Relaxed structures from a DFT study of these cases:
- cleavage on the (0001) plane of C (P63/mmc); graphitic structure
- the (0001) surface of C (P63/mmc); graphitic structure, cut between atomic planes 3.33 Å apart

They can include metastable forms, forms that only their symmetry keeps from distorting, and reference structures, such as a clean host or a free molecule. Many lattices were held, and may come from another functional. Learned potentials proposed many of the starting structures, and made any amorphous part.

The crystal (C), relaxed in r2SCAN+rVV10 with the lattice free:
{"group": "P6_3/mmc", "cell": {"a": 2.455, "c": 6.667}, "sites": [["C", "2b", 0, 0, 0.25], ["C", "2c", "1/3", "2/3", 0.25]]}

A slab (12 C atoms), relaxed in r2SCAN+rVV10 with the first 4 atoms held:
12
Lattice="2.4551 0 0 1.2275 2.1262 0 0 0 29.2" pbc="T T F"
C 0 0 12.917
C 2.455 1.417 12.917
C 0 0 16.25
C 1.228 0.709 16.25
C 2.422 0.042 6.233
C 2.422 1.46 6.232
C 2.45 0.006 9.579
C 1.222 0.715 9.579
C 0.016 0.004 19.577
C 2.471 1.421 19.576
C 1.27 0.702 22.912
C 1.27 2.119 22.912

The crystal (C), relaxed in rev-vdW-DF2 with the lattice free:
{"group": "P6_3/mmc", "cell": {"a": 2.465, "c": 6.653}, "sites": [["C", "2b", 0, 0, 0.25], ["C", "2c", "1/3", "2/3", 0.25]]}

The crystal (C), relaxed in optB88-vdW with the lattice free:
{"group": "P6_3/mmc", "cell": {"a": 2.466, "c": 6.709}, "sites": [["C", "2b", 0, 0, 0.25], ["C", "2c", "1/3", "2/3", 0.25]]}
